Relaxed crystal structures

Al2Ge2S7 (Pmn21), relaxed in r2SCAN:
{"group": "Pmn2_1", "cell": {"a": 14.941, "b": 6.27, "c": 6.017}, "sites": [["Al", "4b", 0.2511, 0.6886, 0.12], ["Ge", "4b", 0.3815, 0.1613, 0.1481], ["S", "2a", 0.5, 0.3303, 0.007], ["S", "4b", 0.2584, 0.3359, 0.0062], ["S", "4b", 0.1191, 0.8089, 0.0113], ["S", "4b", 0.3793, 0.8351, 0.0174]]}

Ga2Ge2S7 (Cmc21), relaxed in r2SCAN:
{"group": "Cmc2_1", "cell": {"a": 25.099, "b": 6.674, "c": 6.028}, "sites": [["Ga", "8b", 0.2092, 0.8275, 0.995], ["Ge", "8b", 0.0697, 0.8528, 0.0009], ["S", "4a", 0, 0.3239, 0.3801], ["S", "8b", 0.0728, 0.8361, 0.3725], ["S", "8b", 0.137, 0.3299, 0.3736], ["S", "8b", 0.2152, 0.8405, 0.3788]]}

Ge2As2S7 (Pc), relaxed in r2SCAN:
{"group": "Pc", "cell": {"a": 11.236, "b": 10.042, "c": 5.97, "beta": 99.37}, "sites": [["As", "2a", 0.245, 0.5824, 0.812], ["As", "2a", 0.779, 0.5824, 0.6705], ["Ge", "2a", 0.1743, 0.8956, 0.0196], ["Ge", "2a", 0.8499, 0.8959, 0.9204], ["S", "2a", 0.012, 0.7801, 0.8629], ["S", "2a", 0.1909, 0.8976, 0.3997], ["S", "2a", 0.8336, 0.8974, 0.2904], ["S", "2a", 0.332, 0.7743, -0.0413], ["S", "2a", 0.6922, 0.7749, 0.7621], ["S", "2a", 0.3577, 0.5703, 0.5338], ["S", "2a", 0.6658, 0.5692, 0.3238]]}

Ge2As2S7 (Pba2), relaxed in r2SCAN:
{"group": "Pba2", "cell": {"a": 6.794, "b": 17.614, "c": 6.346}, "sites": [["Ge", "4c", 0.3711, 0.2323, 0.506], ["As", "4c", 0.0364, 0.092, 0.4424], ["S", "4c", 0.1212, 0.2512, 0.729], ["S", "4c", 0.3566, 0.1181, 0.3592], ["S", "4c", 0.8806, 0.1825, 0.2481], ["S", "2a", 0, 0, 0.1971]]}

Ge2As2S7 (Pna21), relaxed in r2SCAN:
{"group": "Pna2_1", "cell": {"a": 17.533, "b": 6.788, "c": 12.309}, "sites": [["Ge", "4a", 0.1711, 0.1185, 0], ["Ge", "4a", 0.2097, 0.6185, 0.0009], ["As", "4a", 0.0327, 0.4598, 0.0331], ["As", "4a", 0.1518, 0.4595, 0.5341], ["S", "4a", 0.0556, 0.1359, 0.0724], ["S", "4a", 0.0593, 0.5007, 0.66], ["S", "4a", 0.1251, 0.6049, 0.1353], ["S", "4a", 0.1753, 0.1366, 0.5752], ["S", "4a", 0.1878, 0.8673, 0.8859], ["S", "4a", 0.1944, 0.3674, 0.8859], ["S", "4a", 0.2444, 0.6086, 0.6344]]}

Ge2As2S7 (Fdd2), relaxed in r2SCAN:
{"group": "Fdd2", "cell": {"a": 9.979, "b": 34.096, "c": 9.155}, "sites": [["Ge", "16b", 0.0526, 0.1152, 0.3716], ["As", "16b", 0.9145, 0.0438, 0.1647], ["S", "16b", 0.8317, 0.1255, 0.3604], ["S", "16b", 0.1094, 0.0562, 0.2911], ["S", "16b", 0.9228, 0.0922, 0.9933], ["S", "8a", 0, 0, 0.0043]]}

Ge2Sb2S7 (Fdd2), relaxed in r2SCAN:
{"group": "Fdd2", "cell": {"a": 9.632, "b": 34.95, "c": 9.45}, "sites": [["Ge", "16b", 0.0247, 0.1143, 0.369], ["Sb", "16b", 0.8754, 0.0413, 0.1612], ["S", "16b", 0.7948, 0.1229, 0.3496], ["S", "16b", 0.0836, 0.0554, 0.3084], ["S", "16b", 0.8995, 0.0949, 0.9938], ["S", "8a", 0, 0, -0.0051]]}

Ge2As2S7 (P21/c), relaxed in r2SCAN:
{"group": "P2_1/c", "cell": {"a": 10.763, "b": 6.771, "c": 17.431, "beta": 95.15}, "sites": [["Ge", "4e", 0.2982, 0.3979, 0.09], ["Ge", "4e", 0.3027, 0.6063, 0.6321], ["As", "4e", 0.2618, 0.0497, 0.9523], ["As", "4e", 0.2649, 0.9568, 0.7671], ["S", "4e", 0.4306, 0.1503, 0.1223], ["S", "4e", 0.4337, 0.854, 0.6124], ["S", "4e", 0.212, 0.3741, 0.9701], ["S", "4e", 0.2284, 0.6263, 0.7462], ["S", "4e", 0.1462, 0.9032, 0.0399], ["S", "4e", 0.1436, 0.0854, 0.6659], ["S", "4e", 0.119, -0.0018, 0.8511]]}

Ge2As2S7 (P-1), relaxed in r2SCAN:
{"group": "P-1", "cell": {"a": 6.81, "b": 9.454, "c": 10.759, "alpha": 89.1, "beta": 75.63, "gamma": 68.89}, "sites": [["Ge", "2i", 0.1754, 0.1877, 0.3058], ["Ge", "2i", 0.6349, 0.2616, 0.3077], ["As", "2i", 0.9904, 0.9084, 0.2697], ["As", "2i", 0.1742, 0.5354, 0.2724], ["S", "2i", 0.8453, 0.2408, 0.4421], ["S", "2i", 0.3477, 0.2317, 0.444], ["S", "2i", 0.3093, 0.9527, 0.2151], ["S", "2i", 0.5424, 0.4841, 0.2249], ["S", "2i", 0.7972, 0.0764, 0.1495], ["S", "2i", 0.1741, 0.3426, 0.1482], ["S", "2i", 0.1085, 0.7065, 0.124]]}
